Relaxed structures from a DFT study of Zn on Ga's site at the Ga core of the 90° Shockley partial in GaAs (F-43m)

They can include metastable forms and reference structures, such as a clean host or a free molecule. Learned potentials proposed many of the starting structures, and made any amorphous part.

The defect in the dipole's cell (As288Ga287Zn, charge +1), relaxed in r2SCAN:
576
Lattice="19.6274 -19.6999 0.0151 21.968 19.6999 -0.0305 0 0 16.0337" pbc="T T T"
Ga 18.002 -12.705 0.007
As 10.98 -10.254 0.018
As 17.969 -10.245 0.007
Ga 20.289 -9.43 0.006
As 20.322 -6.972 0.009
As 27.201 -6.986 0.002
Ga 22.639 -6.15 0.005
Ga 29.504 -6.196 0.022
Ga 8.595 -6.135 0.011
Ga 15.698 -6.133 0.001
As 8.511 -3.677 0.012
As 22.759 -3.69 0.005
As 29.56 -3.739 0.015
Ga 3.823 -2.87 0.005
Ga 18.182 -2.862 0.003
Ga 25.079 -2.861 -0.004
As 3.507 -0.41 0.024
As 18.507 -0.417 -0.004
As 35.448 2.83 -0.001
As 7.664 2.909 -0.005
As 21.136 2.872 0
As 14.37 3.015 0.009
Ga 23.468 3.707 -0.004
Ga 37.76 3.716 -0.019
Ga 16.65 3.76 0.016
As 30.601 6.104 0.028
As 16.717 6.196 0.015
As 23.58 6.162 -0.001
Ga 12.151 7.007 -0.007
Ga 19.01 6.998 0.004
Ga 25.909 6.973 0.001
Ga 32.938 6.957 -0.004
As 12.138 9.432 -0.003
As 19.028 9.444 0.005
As 25.945 9.434 -0.004
Ga 14.436 10.219 0.033
Ga 21.324 10.269 -0.005
Ga 28.271 10.253 0.007
As 21.285 12.725 -0.012
As 28.245 12.718 -0.01
Ga 16.691 13.471 -0.009
Ga 23.588 13.546 -0.017
Ga 18.851 16.803 -0.026
Ga 7.98 0.453 0.076
Ga 30.585 3.619 0.084
As 14.406 12.656 0.072
Ga 31.87 -3.012 0.215
Ga 13.874 0.636 0.303
As 32.427 -0.622 0.722
Ga 11.661 0.615 1.411
As 34.723 -0.612 1.735
As 12.255 -3.587 1.877
Ga 24.316 0.427 1.934
As 10.983 2.948 1.928
As 21.982 19.279 1.95
As 16.989 -16.812 2.002
Ga 19.293 -15.98 2.005
As 19.174 -13.529 2.005
As 26.051 -13.495 1.989
Ga 14.472 -12.74 2.011
Ga 21.478 -12.71 2.004
As 14.466 -10.258 2.006
As 21.441 -10.256 2.005
As 28.305 -10.236 1.999
Ga 30.617 -9.494 2.01
Ga 9.816 -9.395 2.026
Ga 16.8 -9.428 2.013
Ga 23.742 -9.43 2.006
As 30.605 -7.069 2.013
As 16.837 -6.959 2.019
As 23.768 -6.979 2.007
As 9.831 -6.903 2.012
Ga 26.071 -6.17 2.004
Ga 12.183 -6.064 1.953
Ga 19.174 -6.147 2.014
As 5.029 -3.672 2.019
As 19.298 -3.687 2.019
As 26.162 -3.714 2.001
Ga 35.105 -3.031 2.006
Ga 21.637 -2.856 2.005
Ga 28.466 -2.929 2.015
Ga 7.348 -2.796 2.048
Ga 14.694 -2.806 1.988
As 28.784 -0.472 1.95
As 21.958 -0.407 1.985
Ga 4.654 0.432 2.043
Ga 17.504 0.416 2.042
Ga 39.286 0.436 1.951
As 4.245 2.877 1.99
As 17.723 2.873 2.016
As 24.633 2.873 1.99
Ga 34.156 3.576 2.004
Ga 20.024 3.702 2.011
Ga 27.006 3.669 1.998
Ga 6.494 3.767 1.967
Ga 13.227 3.835 1.987
As 27.087 6.138 2
As 34.102 6.075 1.991
As 20.131 6.157 2.008
As 13.278 6.252 2.015
Ga 29.435 6.941 2.039
Ga 8.703 7.04 1.965
Ga 15.583 6.996 2.019
Ga 22.438 6.989 2.005
As 15.586 9.43 2.031
As 22.473 9.447 2.001
As 29.462 9.428 2.011
Ga 17.876 10.247 2.01
Ga 24.787 10.27 1.999
As 17.835 12.695 2.007
As 24.762 12.732 1.991
Ga 20.12 13.528 1.993
Ga 27.08 13.564 1.996
As 20.01 15.983 1.977
Ga 22.29 16.82 1.969
Ga 32.891 -6.294 2.119
As 15.215 -0.395 2.072
As 31.708 2.773 2.136
As 32.853 -3.864 2.241
As 7.03 -0.337 2.168
Ga 31.03 0.4 2.453
As 11.792 -0.371 3.693
Ga 11.196 -2.757 3.925
As 38.082 -0.425 3.894
Ga 27.637 0.406 3.905
Ga 35.695 0.419 3.87
Ga 9.863 3.825 3.939
As 20.441 -16.82 4.008
Ga 22.729 -15.986 4.01
As 15.678 -13.538 4.01
As 22.619 -13.538 4.009
Ga 18.001 -12.713 4.008
Ga 24.908 -12.712 4.006
As 10.983 -10.266 4.022
As 17.971 -10.254 4.011
As 24.865 -10.268 4.01
Ga 27.157 -9.462 4.006
Ga 13.306 -9.392 4.007
Ga 20.29 -9.436 4.01
As 20.324 -6.978 4.013
As 27.155 -7.033 4.011
As 13.326 -6.905 3.991
Ga 29.465 -6.326 4.016
Ga 22.638 -6.152 4.011
Ga 15.681 -6.108 4.025
Ga 8.673 -6.008 4.019
As 29.457 -3.912 4.004
As 36.238 -3.763 4.028
As 22.753 -3.696 4.008
As 15.779 -3.642 4.04
As 8.701 -3.496 4.017
Ga 3.78 -2.879 4.005
Ga 25.068 -2.874 4.003
Ga 18.161 -2.847 4.026
As 3.437 -0.423 3.983
As 25.335 -0.42 3.978
Ga 1.123 0.426 3.974
Ga 20.87 0.422 4.03
As 28.146 2.828 4.025
As 14.296 2.876 3.971
As 21.156 2.873 4.01
As 35.42 2.861 3.99
As 7.583 3.006 3.984
Ga 16.59 3.69 4.013
Ga 23.487 3.704 4
Ga 37.758 3.704 3.97
As 16.686 6.144 4.019
As 23.596 6.165 4.003
As 9.849 6.252 3.953
Ga 32.94 6.942 4.005
Ga 12.142 7.03 4.013
Ga 18.985 6.965 4.011
Ga 25.926 6.986 4.001
As 19.013 9.417 4.009
As 12.131 9.455 4.016
As 25.97 9.456 3.999
Ga 14.442 10.203 4.042
Ga 21.309 10.251 4.005
Ga 28.3 10.296 4.006
As 21.271 12.707 3.997
As 28.307 12.782 3.993
Ga 16.69 13.487 4.018
Ga 23.571 13.53 3.991
As 23.454 15.986 3.978
Ga 18.852 16.822 3.973
As 18.522 -0.404 4.087
Ga 14.084 0.402 4.074
Ga 30.568 3.61 4.131
As 30.596 6.096 4.07
As 14.423 12.631 4.081
Ga 31.666 -3.038 4.244
Ga 8.086 0.615 4.248
As 31.149 -0.635 4.772
Ga 10.311 0.609 5.327
As 28.845 -0.619 5.764
As 34.78 -0.476 5.92
Ga 39.241 0.423 5.913
As 10.946 2.931 5.911
As 21.961 19.283 5.937
As 16.961 -16.821 6.009
Ga 19.271 -15.99 6.01
As 19.161 -13.536 6.017
As 26.046 -13.495 6.021
Ga 14.51 -12.7 6.016
Ga 21.467 -12.716 6.014
As 21.43 -10.262 6.018
As 14.486 -10.233 6.008
As 28.308 -10.246 6.007
Ga 30.611 -9.473 6.034
Ga 9.817 -9.401 6.024
Ga 16.816 -9.42 6.016
Ga 23.732 -9.441 6.014
As 16.852 -6.96 6.016
As 23.753 -6.991 6.018
As 30.603 -7.045 6.042
As 9.829 -6.909 6.019
Ga 26.056 -6.198 6.018
Ga 12.175 -6.057 6.012
Ga 19.186 -6.148 6.019
As 26.122 -3.753 6.016
As 4.996 -3.706 5.999
As 19.311 -3.693 6.02
As 12.229 -3.569 6.016
Ga 28.421 -3.023 5.989
Ga 21.647 -2.862 6.017
Ga 35.079 -2.94 6.015
Ga 7.3 -2.818 5.99
As 6.738 -0.405 6.025
As 21.971 -0.414 6.033
Ga 4.463 0.422 6.015
Ga 24.294 0.439 6.006
As 4.234 2.882 6
As 17.701 2.867 6.021
As 24.616 2.882 6.014
Ga 13.239 3.721 5.98
Ga 20.016 3.69 6.012
Ga 26.973 3.697 6.004
Ga 34.237 3.692 6.034
Ga 6.493 3.768 6.001
As 20.124 6.148 6.014
As 13.26 6.169 5.998
As 27.076 6.157 6.013
As 34.157 6.153 6.007
Ga 8.707 7.02 5.967
Ga 15.558 6.964 6.023
Ga 22.435 6.975 6.007
Ga 29.419 6.968 6.046
As 15.575 9.405 6.043
As 22.468 9.434 6.006
As 29.456 9.445 6.018
Ga 17.869 10.223 6.013
Ga 24.782 10.253 6.002
As 17.838 12.669 6.01
As 24.749 12.712 5.993
Ga 20.114 13.528 5.999
Ga 27.064 13.538 5.988
As 20.001 15.986 5.983
Ga 22.281 16.823 5.978
Ga 32.899 -6.284 6.094
Ga 14.642 -2.782 6.067
Ga 17.333 0.423 6.088
As 31.91 2.826 6.149
As 32.867 -3.851 6.172
As 14.945 -0.334 6.22
Ga 32.552 0.445 6.456
As 10.184 -0.39 7.623
Ga 10.815 -2.781 7.919
As 25.499 -0.419 7.945
Ga 27.893 0.419 7.9
Ga 35.931 0.393 7.878
Ga 9.877 3.799 7.915
As 20.431 -16.822 8.017
Ga 22.72 -15.987 8.01
As 15.681 -13.529 8.025
As 22.623 -13.533 8.019
Ga 18.001 -12.705 8.025
Ga 24.906 -12.678 8.014
As 10.982 -10.256 8.032
As 17.969 -10.246 8.026
As 24.88 -10.236 8.02
Ga 13.313 -9.414 8.016
Ga 20.288 -9.43 8.024
Ga 27.184 -9.435 8.014
As 20.322 -6.972 8.028
As 27.2 -6.988 8.023
As 13.351 -6.94 7.998
Ga 22.639 -6.15 8.025
Ga 29.504 -6.196 8.039
Ga 8.594 -6.135 8.02
Ga 15.7 -6.136 8.025
As 36.227 -3.791 8.003
As 8.503 -3.675 8.005
As 15.822 -3.679 8.028
As 22.759 -3.69 8.025
As 29.56 -3.739 8.031
Ga 3.798 -2.884 8.01
Ga 18.182 -2.865 8.03
Ga 25.078 -2.86 8.016
As 3.405 -0.432 8.029
As 38.229 -0.434 7.957
Ga 1.074 0.419 8.008
Ga 7.904 0.423 7.973
Ga 20.833 0.423 8.021
As 35.448 2.828 8.017
As 7.639 2.891 7.975
As 21.135 2.87 8.023
As 28.184 2.857 7.984
As 14.363 2.998 8.016
Ga 23.468 3.706 8.016
Ga 37.758 3.714 8
Ga 16.645 3.752 8.023
As 30.602 6.103 8.045
As 9.843 6.225 7.963
As 16.709 6.187 8.028
As 23.579 6.16 8.017
Ga 12.144 6.992 7.995
Ga 19.003 6.991 8.019
Ga 25.909 6.971 8.018
Ga 32.939 6.955 8.012
As 12.134 9.42 8.007
As 19.021 9.437 8.021
As 25.945 9.432 8.012
Ga 14.432 10.212 8.046
Ga 21.318 10.261 8.01
Ga 28.27 10.251 8.022
As 21.275 12.716 8.004
As 28.243 12.715 8.001
Ga 16.688 13.467 8.007
Ga 23.577 13.534 7.997
As 23.463 15.991 7.985
Ga 18.848 16.801 7.992
As 18.504 -0.419 8.052
Ga 30.586 3.618 8.1
As 14.404 12.65 8.087
Ga 31.871 -3.012 8.232
Ga 13.883 0.616 8.291
As 32.43 -0.623 8.739
Ga 11.621 0.636 9.286
As 34.725 -0.614 9.754
As 12.222 -3.558 9.888
As 10.995 2.958 9.887
Ga 6.502 3.755 9.947
As 16.986 -16.814 10.023
Ga 19.288 -15.98 10.024
As 19.172 -13.529 10.026
As 26.053 -13.507 10.006
Ga 14.471 -12.742 10.03
Ga 21.475 -12.709 10.022
As 14.466 -10.26 10.026
As 21.44 -10.256 10.025
As 28.309 -10.26 10.014
Ga 30.616 -9.502 10.022
Ga 9.816 -9.4 10.039
Ga 16.8 -9.429 10.032
Ga 23.742 -9.431 10.026
As 30.604 -7.076 10.028
As 16.837 -6.961 10.041
As 23.768 -6.98 10.026
As 9.828 -6.909 10.021
Ga 26.072 -6.171 10.022
Ga 19.174 -6.149 10.034
Ga 12.173 -6.045 9.966
As 5 -3.701 10.026
As 19.299 -3.69 10.043
As 26.164 -3.715 10.019
Ga 35.105 -3.033 10.023
Ga 21.636 -2.857 10.026
Ga 28.467 -2.93 10.032
Ga 14.664 -2.808 10.009
As 28.787 -0.473 9.967
As 6.91 -0.428 10.022
As 21.961 -0.409 10.013
Ga 4.538 0.427 10.013
Ga 24.318 0.427 9.956
Ga 39.273 0.434 9.982
As 4.243 2.88 10.002
As 17.703 2.87 10.034
As 24.633 2.873 10.009
Ga 34.156 3.575 10.022
Ga 20.011 3.696 10.03
Ga 27.006 3.669 10.016
Ga 13.237 3.844 9.991
As 27.086 6.137 10.017
As 34.102 6.075 10.008
As 20.123 6.151 10.024
As 13.275 6.256 10.022
Ga 8.713 7.009 9.973
Ga 15.581 6.995 10.033
Ga 22.431 6.982 10.021
As 15.583 9.428 10.046
As 22.466 9.439 10.017
As 29.461 9.426 10.026
Ga 17.873 10.245 10.027
Ga 24.78 10.258 10.015
As 17.832 12.692 10.024
As 24.749 12.718 10.006
Ga 20.116 13.525 10.011
Ga 27.066 13.538 10.007
As 20.005 15.979 9.996
Ga 22.284 16.816 9.989
As 21.964 19.275 9.992
Ga 32.89 -6.298 10.134
Ga 7.329 -2.888 10.053
As 15.133 -0.391 10.127
Ga 17.445 0.418 10.082
Ga 29.435 6.939 10.055
As 31.709 2.773 10.153
As 32.853 -3.867 10.257
Ga 31.032 0.399 10.469
As 11.468 -0.295 11.657
Ga 11.153 -2.72 11.934
As 38.077 -0.427 11.924
Ga 27.641 0.406 11.921
Ga 35.692 0.418 11.891
Ga 9.966 3.773 11.949
As 20.448 -16.82 12.026
Ga 22.735 -15.985 12.026
As 15.677 -13.54 12.028
As 22.622 -13.539 12.027
Ga 17.999 -12.714 12.028
Ga 24.912 -12.72 12.023
As 10.981 -10.265 12.038
As 17.971 -10.256 12.03
As 24.869 -10.275 12.026
Ga 27.163 -9.474 12.019
Ga 13.302 -9.386 12.021
Ga 20.29 -9.438 12.029
As 20.326 -6.981 12.031
As 27.158 -7.042 12.026
As 13.32 -6.896 12.002
Ga 29.466 -6.33 12.031
Ga 22.639 -6.153 12.028
Ga 15.677 -6.105 12.042
Ga 8.664 -6.044 12.029
As 29.458 -3.916 12.02
As 36.237 -3.765 12.047
As 22.757 -3.698 12.025
As 8.691 -3.538 12.019
Ga 3.786 -2.893 12.026
Ga 25.071 -2.874 12.019
Ga 18.148 -2.847 12.043
As 3.453 -0.432 12.019
As 25.341 -0.421 11.994
Ga 1.128 0.426 12.006
Ga 20.853 0.422 12.047
Ga 7.595 0.647 12.042
As 28.147 2.829 12.042
As 14.258 2.883 11.995
As 21.147 2.871 12.027
As 35.418 2.86 12.009
As 7.635 3.033 11.998
Ga 16.567 3.683 12.031
Ga 23.481 3.701 12.017
Ga 37.756 3.703 11.989
As 16.677 6.141 12.036
As 9.852 6.211 11.97
As 23.591 6.162 12.019
Ga 32.94 6.943 12.021
Ga 12.141 7.024 12.026
Ga 18.979 6.961 12.027
Ga 25.922 6.981 12.018
As 12.127 9.45 12.03
As 19.011 9.415 12.026
As 25.964 9.45 12.015
Ga 21.308 10.249 12.022
Ga 28.295 10.284 12.023
As 21.271 12.706 12.015
As 28.296 12.767 12.007
Ga 16.688 13.485 12.036
Ga 23.572 13.527 12.008
As 23.456 15.984 11.996
Ga 18.851 16.82 11.993
As 15.764 -3.638 12.057
As 18.496 -0.403 12.107
Ga 13.883 0.416 12.074
Ga 30.569 3.611 12.148
As 30.596 6.096 12.087
Ga 14.44 10.199 12.058
As 14.421 12.628 12.097
Ga 31.667 -3.04 12.261
As 31.15 -0.636 12.788
As 28.847 -0.621 13.78
Zn 10.866 0.642 13.774
As 34.776 -0.477 13.939
Ga 39.25 0.425 13.936
As 16.965 -16.82 14.026
Ga 19.277 -15.99 14.029
As 19.163 -13.537 14.034
As 26.06 -13.503 14.036
Ga 14.508 -12.699 14.032
Ga 21.47 -12.718 14.034
As 21.432 -10.264 14.035
As 28.313 -10.256 14.021
As 14.484 -10.231 14.021
Ga 9.816 -9.402 14.043
Ga 16.815 -9.42 14.032
Ga 23.734 -9.442 14.028
As 16.851 -6.961 14.03
As 23.755 -6.993 14.033
As 9.825 -6.911 14.038
Ga 26.058 -6.2 14.031
Ga 19.185 -6.149 14.033
Ga 12.167 -6.048 14.02
As 26.124 -3.755 14.031
As 5.012 -3.7 14.022
As 19.31 -3.694 14.031
As 12.205 -3.557 14.02
Ga 28.422 -3.025 14.005
Ga 7.341 -2.876 14
Ga 21.646 -2.863 14.03
Ga 35.078 -2.941 14.033
As 21.976 -0.416 14.038
Ga 4.545 0.43 14.018
Ga 24.296 0.439 14.017
As 4.255 2.883 14.013
As 17.685 2.869 14.038
As 24.616 2.882 14.028
As 10.986 3.008 13.993
Ga 20.007 3.689 14.027
Ga 26.973 3.697 14.019
Ga 13.266 3.786 14.018
As 20.121 6.149 14.03
As 13.278 6.216 14.022
As 27.075 6.157 14.03
As 34.155 6.154 14.024
Ga 8.724 7.007 13.989
Ga 15.576 6.987 14.043
Ga 22.433 6.976 14.023
As 22.469 9.436 14.023
As 29.455 9.444 14.036
Ga 17.878 10.233 14.031
Ga 24.784 10.255 14.019
As 17.843 12.677 14.027
As 24.754 12.717 14.011
Ga 20.12 13.534 14.017
Ga 27.072 13.538 14.008
As 20.009 15.991 14.001
Ga 22.291 16.826 13.999
As 21.978 19.285 13.968
Ga 30.614 -9.475 14.052
As 30.603 -7.047 14.059
Ga 32.899 -6.286 14.112
Ga 14.615 -2.771 14.079
As 6.904 -0.416 14.076
Ga 17.275 0.428 14.089
Ga 34.236 3.693 14.051
Ga 6.515 3.759 14.056
Ga 29.419 6.968 14.064
As 15.584 9.423 14.061
As 32.866 -3.853 14.19
As 14.855 -0.314 14.209
As 31.909 2.826 14.167
Ga 32.549 0.445 14.474
As 10.233 -0.432 15.814
Ga 27.892 0.419 15.916
Ga 35.93 0.395 15.893
As 20.444 -16.822 16.03
Ga 22.733 -15.992 16.036
As 15.681 -13.527 16.039
As 22.63 -13.537 16.033
Ga 24.912 -12.678 16.031
As 24.882 -10.236 16.032
Ga 13.312 -9.413 16.028
Ga 27.185 -9.433 16.025
As 13.349 -6.939 16.005
As 36.229 -3.788 16.02
As 15.821 -3.676 16.027
Ga 10.832 -2.816 15.972
As 25.498 -0.419 15.958
As 38.227 -0.433 15.971
Ga 1.14 0.423 16.017
Ga 20.835 0.424 16.017
As 28.183 2.857 16
Ga 9.901 3.831 15.991
As 9.848 6.249 16.005
As 23.483 16.004 16.002
